Relaxed crystal structures

LuBe2CN (P3m1), relaxed in r2SCAN:
{"group": "P3m1", "cell": {"a": 3.202, "c": 5.338}, "sites": [["Lu", "1a", 0, 0, 0], ["C", "1b", "1/3", "2/3", 0.2635], ["Be", "1c", "2/3", "1/3", 0.3703], ["Be", "1b", "1/3", "2/3", 0.5975], ["N", "1c", "2/3", "1/3", 0.7035]]}

LuBeAlC2 (P3m1), relaxed in r2SCAN:
{"group": "P3m1", "cell": {"a": 3.354, "c": 5.686}, "sites": [["Lu", "1a", 0, 0, 0], ["C", "1b", "1/3", "2/3", 0.2457], ["Be", "1c", "2/3", "1/3", 0.3437], ["Al", "1b", "1/3", "2/3", 0.6], ["C", "1c", "2/3", "1/3", 0.704]]}

LuWN3 (Pna21), relaxed in r2SCAN:
{"group": "Pna2_1", "cell": {"a": 5.638, "b": 5.335, "c": 7.758}, "sites": [["Lu", "4a", 0.0681, 0.9841, 0.25], ["W", "4a", 0.0317, 0.4851, 0.0213], ["N", "4a", 0.4701, 0.1051, 0.2513], ["N", "4a", 0.2958, 0.6951, 0.0566], ["N", "4a", 0.69, 0.3081, 0.9462]]}

LuB3C3 (R-3c), relaxed in r2SCAN:
{"group": "R-3c", "cell": {"a": 4.71, "c": 23.912}, "sites": [["Lu", "6b", 0, 0, 0], ["B", "18e", 0.3287, 0, 0.25], ["C", "18e", 0.6644, 0, 0.25]]}

LuMg2TaN4 (C2/c), relaxed in r2SCAN:
{"group": "C2/c", "cell": {"a": 10.846, "b": 6.405, "c": 5.502, "beta": 109.52}, "sites": [["Ta", "4e", 0, 0.1362, 0.25], ["Lu", "4e", 0, 0.6288, 0.25], ["Mg", "8f", 0.2521, 0.6245, 0.7516], ["N", "8f", 0.1193, 0.3553, 0.4809], ["N", "8f", 0.1178, 0.8851, 0.5084]]}

Lu2Be3Si3C6 (P31m), relaxed in r2SCAN:
{"group": "P31m", "cell": {"a": 5.489, "c": 5.815}, "sites": [["Lu", "2b", "1/3", "2/3", 0], ["C", "3c", 0.3411, 0, 0.2563], ["Be", "3c", 0.6823, 0, 0.3127], ["Si", "3c", 0.3314, 0, 0.5799], ["C", "3c", 0.6626, 0, 0.6761]]}

LuMg2NbN4 (C2/c), relaxed in r2SCAN:
{"group": "C2/c", "cell": {"a": 10.837, "b": 6.406, "c": 5.514, "beta": 109.48}, "sites": [["Nb", "4e", 0, 0.1395, 0.25], ["Lu", "4e", 0, 0.6308, 0.25], ["Mg", "8f", 0.2523, 0.6235, 0.7506], ["N", "8f", 0.1193, 0.3558, 0.4815], ["N", "8f", 0.119, 0.8826, 0.5094]]}

LuMg2TaN4 (C2), relaxed in r2SCAN:
{"group": "C2", "cell": {"a": 5.511, "b": 9.457, "c": 10.392, "beta": 99.82}, "sites": [["Ta", "2a", 0, 0.01, 0], ["Mg", "2a", 0, 0.3312, 0], ["Mg", "2a", 0, 0.6617, 0], ["Ta", "4c", 0.7388, 0.3329, 0.2418], ["Mg", "4c", 0.7424, -0.0047, 0.2422], ["Mg", "4c", 0.7487, 0.6672, 0.2429], ["Lu", "2b", 0, 0.1605, 0.5], ["Lu", "2b", 0, 0.4968, 0.5], ["Lu", "2b", 0, 0.8279, 0.5], ["N", "4c", 0.351, -0.0119, 0.1197], ["N", "4c", 0.4022, 0.3372, 0.1249], ["N", "4c", 0.3746, 0.6602, 0.1179], ["N", "4c", 0.1329, 0.9859, 0.3656], ["N", "4c", 0.1061, 0.3286, 0.3633], ["N", "4c", 0.13, 0.6697, 0.3634]]}

LuMg2TaN4 (P2/c), relaxed in r2SCAN:
{"group": "P2/c", "cell": {"a": 5.555, "b": 6.284, "c": 5.48, "beta": 110.94}, "sites": [["Ta", "2e", 0, 0.1326, 0.25], ["Mg", "2e", 0, 0.6277, 0.25], ["Lu", "2f", 0.5, 0.3738, 0.25], ["Mg", "2f", 0.5, 0.8777, 0.25], ["N", "4g", 0.2408, 0.359, 0.4875], ["N", "4g", 0.2272, 0.885, 0.5079]]}

LuMg2TaN4 (C2/c), relaxed in r2SCAN:
{"group": "C2/c", "cell": {"a": 8.859, "b": 8.861, "c": 10.096, "beta": 115.47}, "sites": [["Ta", "8f", 0.0655, 0.1272, 0.1248], ["Lu", "8f", 0.0636, 0.6245, 0.1251], ["Mg", "8f", 0.813, 0.3731, 0.1281], ["Mg", "8f", 0.8121, 0.8748, 0.1219], ["N", "8f", 0.0598, 0.3604, 0.1225], ["N", "8f", 0.0555, 0.8828, 0.1095], ["N", "8f", 0.8294, 0.1213, 0.1405], ["N", "8f", 0.3004, 0.1235, 0.1274]]}

LuMg2TaN4 (P4122), relaxed in r2SCAN:
{"group": "P4_122", "cell": {"a": 6.269, "c": 9.091}, "sites": [["Ta", "4a", 0, 0.2553, 0], ["Mg", "4a", 0, 0.7505, 0], ["Lu", "4b", 0.5, 0.7484, 0], ["Mg", "4b", 0.5, 0.2454, 0], ["N", "8d", 0.2381, 0.0036, 0.9847], ["N", "8d", 0.2361, 0.4849, 1.0018]]}
